Relaxed structures: Im-3m K(110) on R-3m NaHoS2(10-14)

3 cells of K(110) on 2 of NaHoS2(10-14), with [1-10] along [1-210]; the film is strained by +4.9% and +0.2% in the plane and −0.4% along its normal. The learned potential PET-MAD placed the film on the substrate, for up to three pairs of terminations. DFT then relaxed up to 6 Å on each side of the interface, with the rest of the substrate held and the rest of the film rigid, and the same atoms of each slab alone.

The interface (Ho14K12Na14S28), relaxed in r2SCAN+rVV10:
68
Lattice="-7.8649 0 0 -3.9324 -7.9703 0 0 0 44.8" pbc="T T F"
S -5.896 -1.593 6.756
S -1.964 -1.593 6.756
Na -7.862 -3.675 6.883
Na -3.929 -3.675 6.883
Ho -7.863 -7.787 7.047
Ho -3.931 -7.787 7.047
S -9.831 -5.857 6.963
S -5.898 -5.857 6.963
S -7.865 -7.626 9.693
S -3.932 -7.626 9.693
Ho -9.831 -5.703 9.694
Ho -5.899 -5.703 9.694
Na -5.9 -1.757 9.684
Na -1.968 -1.757 9.684
S -7.866 -3.827 9.785
S -3.934 -3.827 9.785
Na -7.865 -7.761 12.533
Na -3.932 -7.761 12.533
S -9.831 -5.66 12.458
S -5.899 -5.66 12.458
Ho -7.865 -3.776 12.533
Ho -3.932 -3.776 12.533
S -5.899 -1.892 12.609
S -1.966 -1.892 12.609
Na -9.831 -5.821 15.332
Na -5.899 -5.821 15.332
S -7.865 -3.72 15.257
S -3.932 -3.72 15.257
Ho -5.899 -1.836 15.332
Ho -1.966 -1.836 15.332
S -7.865 -7.922 15.407
S -3.932 -7.922 15.407
Ho -7.865 -7.866 18.131
Ho -3.932 -7.866 18.131
Na -7.865 -3.881 18.131
Na -3.932 -3.881 18.131
S -5.899 -1.78 18.056
S -1.966 -1.78 18.056
S -9.831 -5.981 18.206
S -5.899 -5.981 18.206
S -7.867 -7.814 20.868
S -3.929 -7.814 20.869
Ho -9.833 -5.942 20.925
Ho -5.9 -5.948 20.928
Na -5.902 -1.933 20.922
Na -1.967 -1.924 20.939
S -7.871 -4.034 20.998
S -3.936 -4.032 20.995
Ho -7.867 -3.933 23.61
Ho -3.94 -3.929 23.606
Na -7.825 -0.053 23.615
Na -3.988 -0.056 23.609
S -5.9 -5.86 23.708
S -9.835 -5.825 23.721
S -5.906 -2.14 23.927
S -1.972 -2.146 24.059
K -5.949 -7.588 26.64
K -9.896 -5.107 27.031
K -5.991 -2.234 27.107
K -6.563 -5.059 30.485
K -2.614 -2.255 30.504
K -10.554 -7.61 30.643
K -6.72 -7.627 34.197
K -2.788 -4.97 34.197
K -6.72 -2.313 34.197
K -10.652 -7.628 37.925
K -6.719 -4.971 37.925
K -2.787 -2.315 37.925

The strained slab of Im-3m K(110) alone (K12), relaxed in r2SCAN+rVV10:
12
Lattice="-7.8649 0 0 -3.9324 -7.9703 0 0 0 25.6" pbc="T T F"
K -6.732 -7.628 7.219
K -2.799 -4.969 7.225
K -6.734 -2.306 7.222
K -10.652 -7.623 10.976
K -6.718 -4.966 10.972
K -2.797 -2.307 10.978
K -6.745 -7.625 14.654
K -2.813 -4.968 14.654
K -6.745 -2.311 14.654
K -10.676 -7.626 18.381
K -6.744 -4.97 18.381
K -2.811 -2.313 18.381
